Relaxed structures from a DFT study of the etch step (*O)3Si(OH) + H2O(g) + H2O(g) → (*O)2Si(OH)2 + *OH + H2O(g) (H2O breaking the Si-O back bond, with a second H2O as the proton's relay) on α-cristobalite SiO2(101) with 4.9 single silanols per nm²

They can include metastable forms and reference structures, such as a clean host or a free molecule. Learned potentials proposed many of the starting structures, and made any amorphous part.

A slab (H20O66Si32), relaxed in r2SCAN+rVV10 with the first 40 atoms held:
118
Lattice="12.8567 0 0 -2.0524 12.6918 0 0 0 22.5" pbc="T T F"
H 7.08 2.814 6
H 3.353 5.987 6
H -0.375 9.16 6
H 8.755 12.333 6
H 1.73 0.184 6.474
H 10.859 3.357 6.474
H 7.132 6.53 6.474
H 3.405 9.703 6.474
O 5.86 1.102 7.332
O 2.133 4.275 7.332
O 11.262 7.448 7.332
O 7.535 10.621 7.332
Si 6.589 2.542 7.355
Si 2.862 5.715 7.355
Si -0.866 8.888 7.355
Si 8.264 12.061 7.355
Si 2.254 0.295 7.843
O 9.267 0.518 7.774
Si 11.383 3.467 7.843
O 5.539 3.691 7.774
Si 7.656 6.64 7.843
O 1.812 6.864 7.774
Si 3.929 9.813 7.843
O 10.941 10.037 7.774
O 0 2.816 7.898
O 9.129 5.989 7.898
O 5.402 9.162 7.898
O 1.675 12.335 7.898
Si 5.232 0.017 8.345
O 2.383 1.84 8.29
Si 1.505 3.19 8.345
O 11.512 5.013 8.29
Si 10.634 6.363 8.345
O 7.785 8.186 8.29
Si 6.907 9.536 8.345
O 4.058 11.358 8.29
O 7.806 2.577 8.414
O 4.078 5.75 8.414
O 0.351 8.923 8.414
O 9.481 12.096 8.414
Si 1.643 8.065 8.849
Si 10.778 11.239 8.845
Si 9.108 1.722 8.85
O 10.409 2.677 8.862
Si 5.377 4.892 8.859
O 6.68 5.847 8.863
O 2.955 9.011 8.868
O -0.772 12.189 8.865
O 5.284 0.627 9.838
O 1.551 3.836 9.819
O 10.683 7.009 9.818
O 6.908 10.122 9.855
O 1.373 7.5 10.336
O 10.544 10.669 10.336
O 8.943 1.156 10.353
O 5.192 4.335 10.367
O 0.158 2.104 11.202
O 9.223 5.32 11.191
O 1.828 11.609 11.248
Si 4.649 0.342 11.292
Si 0.906 3.539 11.261
Si 10.021 6.726 11.253
Si 6.309 9.895 11.337
O 5.52 8.485 11.395
O 3.607 1.531 11.629
O -0.144 4.709 11.621
O 9.004 7.925 11.61
O 5.316 11.114 11.703
Si -1.749 10.841 11.842
Si 9.452 1.373 11.876
Si 5.672 4.505 11.908
O 3.382 6.976 11.927
Si 1.913 7.631 11.853
O -0.284 10.186 11.949
O 10.923 0.752 12.104
O 7.162 3.917 12.111
O 9.563 2.939 12.262
Si 8.705 4.302 12.349
O 2.063 9.177 12.319
Si 1.233 10.569 12.343
O -1.612 12.394 12.263
O 5.798 0.361 12.43
Si 12.477 1.09 12.353
O 2.073 3.554 12.38
O 5.749 6.054 12.36
O 11.177 6.717 12.383
Si 4.86 7.405 12.414
O 7.51 9.911 12.428
O 8.411 0.609 12.836
Si 3.378 2.672 12.755
O 4.656 3.658 12.841
Si -0.373 5.842 12.756
O 0.905 6.83 12.835
Si 8.84 9.053 12.755
O 10.099 10.056 12.83
Si 5.115 12.276 12.822
O -0.154 1.795 13.807
O 8.916 5.033 13.795
O 1.346 11.274 13.8
O 4.721 8.002 13.909
H 0.751 1.754 14.15
O 3.009 1.958 14.173
H 9.812 4.978 14.158
O -0.729 5.128 14.176
H 8.69 7.369 14.227
O 8.657 8.334 14.21
H 3.357 1.069 14.312
H -0.407 4.228 14.305
O 5.047 11.665 14.319
H 5.456 8.458 14.424
H 1.842 10.759 14.464
H 4.288 11.11 14.593
H 3.546 9.079 14.68
H 6.231 10.264 15.051
H 7.255 9.095 15.168
O 3.186 9.841 15.189
O 6.343 9.357 15.382
H 3.371 9.642 16.111

A slab (H20O66Si32), relaxed in r2SCAN+rVV10 with the first 40 atoms held:
118
Lattice="12.8567 0 0 -2.0524 12.6918 0 0 0 22.5" pbc="T T F"
H 7.08 2.814 6
H 3.353 5.987 6
H -0.375 9.16 6
H 8.755 12.333 6
H 1.73 0.184 6.474
H 10.859 3.357 6.474
H 7.132 6.53 6.474
H 3.405 9.703 6.474
O 5.86 1.102 7.332
O 2.133 4.275 7.332
O 11.262 7.448 7.332
O 7.535 10.621 7.332
Si 6.589 2.542 7.355
Si 2.862 5.715 7.355
Si -0.866 8.888 7.355
Si 8.264 12.061 7.355
Si 2.254 0.295 7.843
O 9.267 0.518 7.774
Si 11.383 3.467 7.843
O 5.539 3.691 7.774
Si 7.656 6.64 7.843
O 1.812 6.864 7.774
Si 3.929 9.813 7.843
O 10.941 10.037 7.774
O 0 2.816 7.898
O 9.129 5.989 7.898
O 5.402 9.162 7.898
O 1.675 12.335 7.898
Si 5.232 0.017 8.345
O 2.383 1.84 8.29
Si 1.505 3.19 8.345
O 11.512 5.013 8.29
Si 10.634 6.363 8.345
O 7.785 8.186 8.29
Si 6.907 9.536 8.345
O 4.058 11.358 8.29
O 7.806 2.577 8.414
O 4.078 5.75 8.414
O 0.351 8.923 8.414
O 9.481 12.096 8.414
Si 9.107 1.721 8.849
Si 10.775 11.24 8.842
O 10.41 2.675 8.862
Si 5.378 4.893 8.856
O 6.681 5.847 8.863
Si 1.644 8.064 8.853
O 2.953 9.014 8.867
O -0.771 12.186 8.867
O 5.288 0.622 9.843
O 1.559 3.82 9.828
O 10.693 7.013 9.815
O 6.912 10.122 9.854
O 8.928 1.153 10.347
O 1.389 7.507 10.347
O 10.508 10.682 10.331
O 5.199 4.325 10.36
O 0.182 2.06 11.2
O 9.27 5.29 11.177
Si 4.687 0.324 11.307
Si 0.926 3.496 11.27
Si 10.047 6.707 11.253
Si 6.33 9.891 11.345
O 1.869 11.586 11.27
O 5.54 8.483 11.406
O -0.126 4.656 11.649
O 9.017 7.889 11.622
O 3.618 1.491 11.661
O 5.345 11.11 11.72
O -0.285 10.156 11.846
Si 11.103 10.814 11.824
Si 9.458 1.351 11.864
Si 5.711 4.509 11.888
O 3.409 6.984 11.931
Si 1.933 7.614 11.867
O 10.929 0.705 12.044
O 7.196 3.905 12.079
Si 12.471 1.049 12.336
O 9.598 2.914 12.256
Si 8.74 4.279 12.334
O 5.782 6.051 12.339
Si 1.208 10.539 12.311
O -1.598 12.358 12.293
O 5.825 0.342 12.448
O 2.094 3.486 12.391
O 11.212 6.696 12.371
Si 4.89 7.404 12.435
O 2.035 9.157 12.368
O 7.546 9.899 12.419
O 8.428 0.607 12.843
Si 3.437 2.663 12.758
O 4.701 3.658 12.833
Si -0.352 5.81 12.764
O 0.937 6.781 12.836
Si 8.859 9.023 12.762
O 10.13 10.015 12.829
Si 5.144 12.253 12.862
O -0.216 1.767 13.795
O 8.933 5.011 13.78
O 1.226 11.167 13.819
O 4.764 7.958 13.933
H 1.099 12.114 13.944
H 0.625 1.629 14.243
O 3.186 1.925 14.199
H 9.823 4.966 14.157
O -0.722 5.113 14.188
H 8.67 7.35 14.238
O 8.688 8.315 14.219
H -0.426 4.205 14.314
O 5.088 11.658 14.349
H 5.474 8.438 14.466
H 4.342 11.064 14.673
H 3.553 9.169 14.825
H 3.721 2.205 14.944
H 2.46 10.265 14.903
H 6.219 10.245 15.126
H 7.284 9.107 15.173
O 3.324 10.008 15.257
O 6.366 9.325 15.401

A slab (H20O66Si32), relaxed in r2SCAN+rVV10 with the first 40 atoms held:
118
Lattice="12.8567 0 0 -2.0524 12.6918 0 0 0 22.5" pbc="T T F"
H 7.08 2.814 6
H 3.353 5.987 6
H -0.375 9.16 6
H 8.755 12.333 6
H 1.73 0.184 6.474
H 10.859 3.357 6.474
H 7.132 6.53 6.474
H 3.405 9.703 6.474
O 5.86 1.102 7.332
O 2.133 4.275 7.332
O 11.262 7.448 7.332
O 7.535 10.621 7.332
Si 6.589 2.542 7.355
Si 2.862 5.715 7.355
Si -0.866 8.888 7.355
Si 8.264 12.061 7.355
Si 2.254 0.295 7.843
O 9.267 0.518 7.774
Si 11.383 3.467 7.843
O 5.539 3.691 7.774
Si 7.656 6.64 7.843
O 1.812 6.864 7.774
Si 3.929 9.813 7.843
O 10.941 10.037 7.774
O 0 2.816 7.898
O 9.129 5.989 7.898
O 5.402 9.162 7.898
O 1.675 12.335 7.898
Si 5.232 0.017 8.345
O 2.383 1.84 8.29
Si 1.505 3.19 8.345
O 11.512 5.013 8.29
Si 10.634 6.363 8.345
O 7.785 8.186 8.29
Si 6.907 9.536 8.345
O 4.058 11.358 8.29
O 7.806 2.577 8.414
O 4.078 5.75 8.414
O 0.351 8.923 8.414
O 9.481 12.096 8.414
Si 9.11 1.722 8.844
Si 10.777 11.238 8.845
O 10.407 2.682 8.862
Si 5.378 4.891 8.856
O 6.678 5.849 8.863
Si 1.647 8.065 8.852
O 2.955 9.015 8.865
O -0.775 12.19 8.865
O 5.283 0.622 9.843
O 1.541 3.837 9.821
O 10.644 7.015 9.824
O 6.904 10.162 9.831
O 8.96 1.126 10.334
O 1.424 7.493 10.345
O 10.543 10.656 10.332
O 5.2 4.312 10.355
O 0.124 2.151 11.234
O 9.191 5.365 11.239
Si 4.632 0.367 11.298
Si 0.897 3.573 11.27
Si 9.999 6.764 11.277
O 5.508 8.527 11.348
Si 6.272 9.953 11.298
O 1.781 11.654 11.267
O 3.619 1.588 11.613
O -0.136 4.762 11.623
O 8.995 7.968 11.67
O 5.279 11.169 11.652
Si -1.747 10.852 11.834
Si 9.463 1.376 11.851
Si 5.688 4.505 11.89
Si 1.934 7.675 11.871
O 3.405 7.034 12.033
O -0.295 10.183 11.967
O 10.922 0.739 12.132
O 7.165 3.897 12.121
O 9.589 2.948 12.183
O -1.598 12.413 12.215
O 5.795 6.072 12.272
O 2.071 9.224 12.296
Si 12.478 1.096 12.36
O 2.064 3.584 12.389
Si 8.709 4.291 12.36
O 11.172 6.761 12.39
Si 4.924 7.426 12.389
O 7.478 10.004 12.378
Si 1.217 10.602 12.374
O 5.771 0.381 12.452
O 8.402 0.644 12.814
Si 3.379 2.71 12.754
O 4.649 3.71 12.844
Si -0.369 5.896 12.756
O 0.908 6.881 12.841
Si 8.786 9.144 12.753
O 10.075 10.111 12.84
Si 5.1 12.307 12.803
O -0.15 1.736 13.841
O 8.934 4.922 13.841
O 1.312 11.271 13.834
O 4.962 8.017 13.907
H 0.762 1.713 14.166
O 3.012 1.988 14.167
H 9.842 4.899 14.172
O -0.735 5.199 14.182
O 8.422 8.563 14.24
H 3.391 1.116 14.333
H 5.827 8.123 14.316
O 5.013 11.666 14.285
H -0.299 4.37 14.402
H 1.897 10.78 14.48
H 8.934 7.825 14.583
H 5.886 11.496 14.72
H 3.338 9.181 14.957
H 8.066 11.791 14.998
H 3.808 10.623 15.056
H 7.79 10.296 15.197
O 3.077 10.034 15.326
O 7.426 11.177 15.37

A slab (H20O66Si32), relaxed in r2SCAN+rVV10 with the first 40 atoms held:
118
Lattice="12.8567 0 0 -2.0524 12.6918 0 0 0 22.5" pbc="T T F"
H 7.08 2.814 6
H 3.353 5.987 6
H -0.375 9.16 6
H 8.755 12.333 6
H 1.73 0.184 6.474
H 10.859 3.357 6.474
H 7.132 6.53 6.474
H 3.405 9.703 6.474
O 5.86 1.102 7.332
O 2.133 4.275 7.332
O 11.262 7.448 7.332
O 7.535 10.621 7.332
Si 6.589 2.542 7.355
Si 2.862 5.715 7.355
Si -0.866 8.888 7.355
Si 8.264 12.061 7.355
Si 2.254 0.295 7.843
O 9.267 0.518 7.774
Si 11.383 3.467 7.843
O 5.539 3.691 7.774
Si 7.656 6.64 7.843
O 1.812 6.864 7.774
Si 3.929 9.813 7.843
O 10.941 10.037 7.774
O 0 2.816 7.898
O 9.129 5.989 7.898
O 5.402 9.162 7.898
O 1.675 12.335 7.898
Si 5.232 0.017 8.345
O 2.383 1.84 8.29
Si 1.505 3.19 8.345
O 11.512 5.013 8.29
Si 10.634 6.363 8.345
O 7.785 8.186 8.29
Si 6.907 9.536 8.345
O 4.058 11.358 8.29
O 7.806 2.577 8.414
O 4.078 5.75 8.414
O 0.351 8.923 8.414
O 9.481 12.096 8.414
Si 9.108 1.718 8.848
Si 5.377 4.892 8.845
Si 10.779 11.238 8.849
O 10.404 2.68 8.863
O 6.68 5.847 8.865
Si 1.651 8.064 8.853
O 2.952 9.022 8.862
O -0.774 12.192 8.864
O 5.237 0.659 9.824
O 1.537 3.844 9.818
O 10.644 6.996 9.831
O 6.915 10.185 9.825
O 8.947 1.117 10.34
O 5.183 4.3 10.335
O 1.475 7.475 10.346
O 10.575 10.654 10.338
Si 4.603 0.462 11.293
O 0.108 2.195 11.254
Si 0.889 3.612 11.273
O 9.205 5.392 11.329
Si 10.009 6.796 11.296
O 5.49 8.543 11.278
Si 6.274 9.956 11.285
O 1.784 11.731 11.337
O 3.612 1.687 11.63
O -0.131 4.821 11.606
O 9.012 8.017 11.637
O 5.266 11.164 11.657
Si 5.695 4.532 11.848
Si -1.743 10.875 11.85
Si 9.466 1.352 11.856
Si 1.977 7.696 11.872
O -0.286 10.217 12.033
O 10.932 0.742 12.116
O 7.154 3.881 12.084
O 3.445 7.068 12.106
O 9.574 2.929 12.179
O 5.848 6.098 12.198
O 2.11 9.266 12.215
O -1.587 12.442 12.195
O 5.811 0.513 12.371
Si 12.482 1.117 12.37
O 2.05 3.643 12.395
Si 8.693 4.263 12.369
O 11.185 6.812 12.406
Si 4.986 7.456 12.376
O 7.45 9.988 12.395
Si 1.238 10.617 12.386
Si 5.063 12.341 12.749
O 8.418 0.599 12.833
Si 3.37 2.794 12.8
Si -0.35 5.944 12.755
O 0.927 6.931 12.839
Si 8.785 9.159 12.766
O 10.065 10.14 12.841
O 4.655 3.804 12.856
O -0.147 1.744 13.851
O 8.825 4.79 13.91
O 5.188 8.058 13.87
O 1.308 11.173 13.903
H 0.746 1.669 14.216
O 3.063 2.14 14.23
O -0.709 5.241 14.179
H 6.081 8.019 14.233
O 8.432 8.507 14.215
O 4.691 11.745 14.226
H 9.725 4.839 14.26
H 2.172 11.264 14.317
H -0.214 4.456 14.432
H 9.09 7.96 14.65
H 5.265 11.082 14.62
H 3.809 1.718 14.741
H 5.743 3.949 14.657
H 7.227 4.013 15.029
H 5.705 0.527 15.215
O 6.366 3.719 15.357
O 5.159 1.243 15.565
H 5.743 2.028 15.597

A slab (H18O65Si32), relaxed in r2SCAN+rVV10 with the first 40 atoms held:
115
Lattice="12.8567 0 0 -2.0524 12.6918 0 0 0 22.5" pbc="T T F"
H 7.08 2.814 6
H 3.353 5.987 6
H -0.375 9.16 6
H 8.755 12.333 6
H 1.73 0.184 6.474
H 10.859 3.357 6.474
H 7.132 6.53 6.474
H 3.405 9.703 6.474
O 5.86 1.102 7.332
O 2.133 4.275 7.332
O 11.262 7.448 7.332
O 7.535 10.621 7.332
Si 6.589 2.542 7.355
Si 2.862 5.715 7.355
Si -0.866 8.888 7.355
Si 8.264 12.061 7.355
Si 2.254 0.295 7.843
O 9.267 0.518 7.774
Si 11.383 3.467 7.843
O 5.539 3.691 7.774
Si 7.656 6.64 7.843
O 1.812 6.864 7.774
Si 3.929 9.813 7.843
O 10.941 10.037 7.774
O 0 2.816 7.898
O 9.129 5.989 7.898
O 5.402 9.162 7.898
O 1.675 12.335 7.898
Si 5.232 0.017 8.345
O 2.383 1.84 8.29
Si 1.505 3.19 8.345
O 11.512 5.013 8.29
Si 10.634 6.363 8.345
O 7.785 8.186 8.29
Si 6.907 9.536 8.345
O 4.058 11.358 8.29
O 7.806 2.577 8.414
O 4.078 5.75 8.414
O 0.351 8.923 8.414
O 9.481 12.096 8.414
Si 9.103 1.717 8.854
O 10.405 2.672 8.865
Si 5.378 4.893 8.852
O 6.679 5.847 8.862
Si 1.65 8.066 8.855
O 2.953 9.02 8.861
Si 10.782 11.238 8.854
O -0.774 12.196 8.86
O 5.273 0.658 9.825
O 1.508 3.849 9.815
O 10.632 7.014 9.821
O 6.952 10.165 9.824
O 8.895 1.118 10.349
O 5.195 4.311 10.351
O 1.451 7.508 10.356
O 10.615 10.676 10.359
H 5.281 11.925 11.017
O -0.033 2.274 11.244
Si 0.799 3.662 11.247
Si 6.221 9.936 11.244
Si 4.548 0.519 11.258
O 9.039 5.509 11.27
Si 9.924 6.866 11.259
O 5.48 8.5 11.277
O 1.761 11.773 11.31
O 3.458 1.706 11.465
O -0.187 4.903 11.546
O 5.098 11.088 11.46
O 8.975 8.134 11.559
Si 9.349 1.463 11.877
Si 5.626 4.528 11.896
Si 1.901 7.75 11.897
Si 11.056 10.963 11.895
O 9.524 3.057 12.067
O 10.795 0.826 12.193
O 7.096 3.926 12.204
O 3.364 7.128 12.157
O 2.018 9.318 12.249
O -0.33 10.384 12.204
O -1.716 12.543 12.201
O 5.719 6.085 12.282
O 5.665 0.741 12.385
Si 12.349 1.212 12.382
O 1.956 3.675 12.384
Si 8.644 4.377 12.363
O 11.078 6.839 12.396
Si 4.915 7.48 12.411
O 7.354 10.043 12.396
Si 1.233 10.717 12.426
Si 3.259 2.764 12.683
Si -0.442 5.988 12.725
Si 8.707 9.221 12.737
O 4.57 3.715 12.824
O 0.821 6.992 12.838
O 9.972 10.224 12.844
O 8.25 0.823 12.859
Si 6.791 0.644 13.547
O -0.241 1.872 13.847
O 8.912 4.935 13.862
O 5.111 8.144 13.876
H 5.002 11.159 13.896
O 1.485 11.364 13.898
O 2.9 1.998 14.072
O -0.794 5.229 14.122
O 8.367 8.482 14.144
H 0.667 1.804 14.173
H 9.83 4.917 14.169
H 6.012 8.205 14.218
H 2.389 11.328 14.241
H 3.346 1.172 14.29
H -0.362 4.389 14.308
O 4.599 11.918 14.329
H 6.231 2.637 14.368
H 8.908 7.74 14.425
O 6.487 1.762 14.67

A slab (H18O65Si32), relaxed in r2SCAN+rVV10 with the first 40 atoms held:
115
Lattice="12.8567 0 0 -2.0524 12.6918 0 0 0 22.5" pbc="T T F"
H 7.08 2.814 6
H 3.353 5.987 6
H -0.375 9.16 6
H 8.755 12.333 6
H 1.73 0.184 6.474
H 10.859 3.357 6.474
H 7.132 6.53 6.474
H 3.405 9.703 6.474
O 5.86 1.102 7.332
O 2.133 4.275 7.332
O 11.262 7.448 7.332
O 7.535 10.621 7.332
Si 6.589 2.542 7.355
Si 2.862 5.715 7.355
Si -0.866 8.888 7.355
Si 8.264 12.061 7.355
Si 2.254 0.295 7.843
O 9.267 0.518 7.774
Si 11.383 3.467 7.843
O 5.539 3.691 7.774
Si 7.656 6.64 7.843
O 1.812 6.864 7.774
Si 3.929 9.813 7.843
O 10.941 10.037 7.774
O 0 2.816 7.898
O 9.129 5.989 7.898
O 5.402 9.162 7.898
O 1.675 12.335 7.898
Si 5.232 0.017 8.345
O 2.383 1.84 8.29
Si 1.505 3.19 8.345
O 11.512 5.013 8.29
Si 10.634 6.363 8.345
O 7.785 8.186 8.29
Si 6.907 9.536 8.345
O 4.058 11.358 8.29
O 7.806 2.577 8.414
O 4.078 5.75 8.414
O 0.351 8.923 8.414
O 9.481 12.096 8.414
Si 5.372 4.89 8.849
Si 9.102 1.717 8.855
O 10.405 2.674 8.862
O 6.681 5.838 8.866
Si 1.652 8.066 8.854
O 2.956 9.028 8.873
Si 10.782 11.241 8.853
O -0.769 12.192 8.863
O 5.29 0.681 9.808
O 1.524 3.832 9.824
O 10.65 6.962 9.845
O 6.905 10.152 9.835
O 8.898 1.134 10.345
O 5.115 4.299 10.33
O 1.472 7.521 10.361
O 10.617 10.684 10.361
Si 4.626 0.451 11.248
O 0.036 2.194 11.234
O 5.732 8.249 11.233
Si 0.855 3.59 11.269
Si 10.026 6.776 11.322
Si 6.292 9.775 11.28
H 4.208 10.567 11.327
O 1.988 11.629 11.268
O 9.161 5.408 11.375
O 3.432 1.518 11.494
O -0.129 4.816 11.621
O 9.065 8.033 11.638
O 5.073 10.772 11.701
Si 9.39 1.357 11.87
O 7.132 3.752 11.938
Si 5.646 4.375 11.852
Si 1.994 7.703 11.886
Si -1.736 10.928 11.883
O 3.474 7.087 12.05
O 10.851 0.709 12.087
O -0.239 10.353 12.091
O 9.556 2.934 12.209
O 2.118 9.265 12.301
O -1.639 12.494 12.258
O 5.726 0.722 12.375
Si 12.375 1.144 12.362
O 2.028 3.555 12.388
Si 8.622 4.243 12.354
O 5.756 5.89 12.382
O 11.206 6.767 12.427
Si 5.033 7.331 12.385
O 7.457 9.981 12.379
Si 1.312 10.66 12.391
Si 3.297 2.608 12.693
O 4.639 3.52 12.796
Si -0.31 5.926 12.794
O 0.949 6.94 12.843
Si 8.801 9.165 12.768
O 8.35 0.634 12.861
O 10.081 10.154 12.852
Si 6.873 0.589 13.509
O 12.508 1.831 13.831
O 5.179 8.061 13.825
O 1.483 11.393 13.839
O 8.683 4.848 13.862
H 4.896 11.111 13.869
H 3.147 0.884 14.125
O 3.031 1.844 14.105
H 0.535 1.879 14.214
O -0.421 5.239 14.25
H 6.067 8.141 14.195
O 8.45 8.484 14.202
H 2.38 11.402 14.211
H 12.058 4.356 14.304
O 4.571 11.895 14.33
O 6.721 1.846 14.528
H 5.905 2.349 14.451
H 9.013 7.773 14.52
H 8.406 4.258 14.569

A slab (H18O65Si32), relaxed in r2SCAN+rVV10 with the first 40 atoms held:
115
Lattice="12.8567 0 0 -2.0524 12.6918 0 0 0 22.5" pbc="T T F"
H 7.08 2.814 6
H 3.353 5.987 6
H -0.375 9.16 6
H 8.755 12.333 6
H 1.73 0.184 6.474
H 10.859 3.357 6.474
H 7.132 6.53 6.474
H 3.405 9.703 6.474
O 5.86 1.102 7.332
O 2.133 4.275 7.332
O 11.262 7.448 7.332
O 7.535 10.621 7.332
Si 6.589 2.542 7.355
Si 2.862 5.715 7.355
Si -0.866 8.888 7.355
Si 8.264 12.061 7.355
Si 2.254 0.295 7.843
O 9.267 0.518 7.774
Si 11.383 3.467 7.843
O 5.539 3.691 7.774
Si 7.656 6.64 7.843
O 1.812 6.864 7.774
Si 3.929 9.813 7.843
O 10.941 10.037 7.774
O 0 2.816 7.898
O 9.129 5.989 7.898
O 5.402 9.162 7.898
O 1.675 12.335 7.898
Si 5.232 0.017 8.345
O 2.383 1.84 8.29
Si 1.505 3.19 8.345
O 11.512 5.013 8.29
Si 10.634 6.363 8.345
O 7.785 8.186 8.29
Si 6.907 9.536 8.345
O 4.058 11.358 8.29
O 7.806 2.577 8.414
O 4.078 5.75 8.414
O 0.351 8.923 8.414
O 9.481 12.096 8.414
Si 5.381 4.895 8.846
Si 9.102 1.716 8.857
O 10.405 2.669 8.866
O 6.679 5.853 8.859
Si 1.65 8.064 8.852
O 2.951 9.022 8.86
Si 10.782 11.237 8.854
O -0.774 12.195 8.861
O 5.25 0.641 9.836
O 1.508 3.828 9.827
O 10.644 7.031 9.813
O 6.965 10.18 9.817
O 5.216 4.313 10.339
O 1.46 7.473 10.341
O 8.879 1.123 10.358
O 10.606 10.667 10.354
H 5.31 11.975 10.923
Si 6.223 9.98 11.232
Si 4.532 0.544 11.283
O -0.06 2.27 11.256
Si 0.793 3.646 11.259
O 9.074 5.512 11.254
Si 9.941 6.878 11.252
O 5.432 8.574 11.259
O 5.147 11.177 11.44
O 1.725 11.814 11.38
O 3.489 1.768 11.494
O -0.18 4.903 11.545
O 8.976 8.134 11.554
Si 9.347 1.475 11.883
Si 5.66 4.583 11.873
Si 1.917 7.741 11.873
Si 11.05 10.947 11.89
O 9.544 3.066 12.062
O 3.381 7.124 12.15
O 10.781 0.809 12.192
O 7.119 3.961 12.18
O 5.785 6.155 12.199
O 2.027 9.318 12.17
O -0.343 10.351 12.193
O -1.721 12.529 12.19
O 5.673 0.745 12.394
Si 12.338 1.191 12.382
O 1.92 3.634 12.423
Si 8.664 4.39 12.351
O 11.096 6.857 12.386
Si 4.929 7.511 12.382
O 7.348 10.045 12.395
Si 1.217 10.69 12.439
Si 3.304 2.841 12.708
Si -0.427 5.999 12.715
Si 8.699 9.217 12.732
O 4.552 3.861 12.793
O 0.842 6.994 12.83
O 9.96 10.221 12.845
O 8.257 0.88 12.909
Si 6.789 0.602 13.538
O 8.953 4.954 13.849
H 5.034 11.102 13.832
O -0.262 1.825 13.861
O 5.135 8.15 13.858
O 1.438 11.205 13.957
O 3.097 2.113 14.143
H 9.883 4.965 14.12
O -0.789 5.249 14.117
O 8.354 8.468 14.135
H 0.62 1.695 14.23
H 6.042 8.203 14.187
H -0.328 4.428 14.319
H 2.346 11.272 14.274
O 4.652 11.856 14.293
H 8.858 7.686 14.377
O 6.346 1.719 14.638
H 3.902 1.871 14.616
H 6.871 1.806 15.435

A slab (H18O65Si32), relaxed in r2SCAN+rVV10 with the first 40 atoms held:
115
Lattice="12.8567 0 0 -2.0524 12.6918 0 0 0 22.5" pbc="T T F"
H 7.08 2.814 6
H 3.353 5.987 6
H -0.375 9.16 6
H 8.755 12.333 6
H 1.73 0.184 6.474
H 10.859 3.357 6.474
H 7.132 6.53 6.474
H 3.405 9.703 6.474
O 5.86 1.102 7.332
O 2.133 4.275 7.332
O 11.262 7.448 7.332
O 7.535 10.621 7.332
Si 6.589 2.542 7.355
Si 2.862 5.715 7.355
Si -0.866 8.888 7.355
Si 8.264 12.061 7.355
Si 2.254 0.295 7.843
O 9.267 0.518 7.774
Si 11.383 3.467 7.843
O 5.539 3.691 7.774
Si 7.656 6.64 7.843
O 1.812 6.864 7.774
Si 3.929 9.813 7.843
O 10.941 10.037 7.774
O 0 2.816 7.898
O 9.129 5.989 7.898
O 5.402 9.162 7.898
O 1.675 12.335 7.898
Si 5.232 0.017 8.345
O 2.383 1.84 8.29
Si 1.505 3.19 8.345
O 11.512 5.013 8.29
Si 10.634 6.363 8.345
O 7.785 8.186 8.29
Si 6.907 9.536 8.345
O 4.058 11.358 8.29
O 7.806 2.577 8.414
O 4.078 5.75 8.414
O 0.351 8.923 8.414
O 9.481 12.096 8.414
Si 5.381 4.894 8.848
Si 9.103 1.715 8.855
O 10.404 2.67 8.865
O 6.679 5.851 8.861
Si 1.65 8.065 8.852
O 2.952 9.021 8.86
Si 10.782 11.238 8.854
O -0.774 12.196 8.861
O 5.247 0.66 9.825
O 1.51 3.845 9.818
O 10.635 7.019 9.819
O 6.955 10.176 9.82
O 5.221 4.308 10.345
O 1.459 7.485 10.346
O 8.891 1.112 10.351
O 10.614 10.671 10.356
H 5.313 11.982 10.99
Si 0.795 3.672 11.249
Si 6.222 9.977 11.241
Si 4.544 0.554 11.276
O -0.048 2.291 11.253
O 9.032 5.542 11.283
Si 9.928 6.891 11.259
O 5.444 8.563 11.279
O 1.752 11.817 11.374
O 3.478 1.76 11.497
O -0.183 4.924 11.537
O 5.131 11.159 11.458
O 8.987 8.166 11.552
Si 9.357 1.484 11.872
Si 5.649 4.571 11.883
Si 1.912 7.752 11.88
Si 11.062 10.966 11.889
O 9.536 3.081 12.017
O 10.794 0.836 12.198
O 7.105 3.952 12.235
O 5.76 6.138 12.218
O 3.373 7.129 12.159
O 2.029 9.327 12.186
O -0.33 10.376 12.198
O -1.71 12.55 12.175
O 5.697 0.781 12.365
Si 12.353 1.213 12.382
O 1.937 3.68 12.399
Si 8.661 4.393 12.362
O 11.083 6.859 12.395
Si 4.921 7.507 12.398
O 7.354 10.059 12.396
Si 1.232 10.708 12.442
Si 3.281 2.833 12.704
Si -0.434 6.008 12.717
Si 8.71 9.244 12.735
O 4.569 3.812 12.819
O 0.83 7.009 12.832
O 9.973 10.247 12.848
O 8.263 0.892 12.891
Si 6.794 0.679 13.546
O -0.232 1.848 13.855
O 8.95 4.909 13.872
O 5.125 8.137 13.877
H 4.972 11.193 13.885
O 1.46 11.249 13.951
O 2.98 2.113 14.128
O -0.791 5.25 14.114
O 8.364 8.502 14.14
H 0.662 1.741 14.205
H 9.876 4.924 14.153
H 6.03 8.205 14.207
H -0.313 4.443 14.333
H 2.369 11.311 14.27
O 4.593 11.956 14.33
H 6.458 2.708 14.396
H 8.95 7.814 14.465
H 3.701 1.679 14.593
O 6.44 1.788 14.674
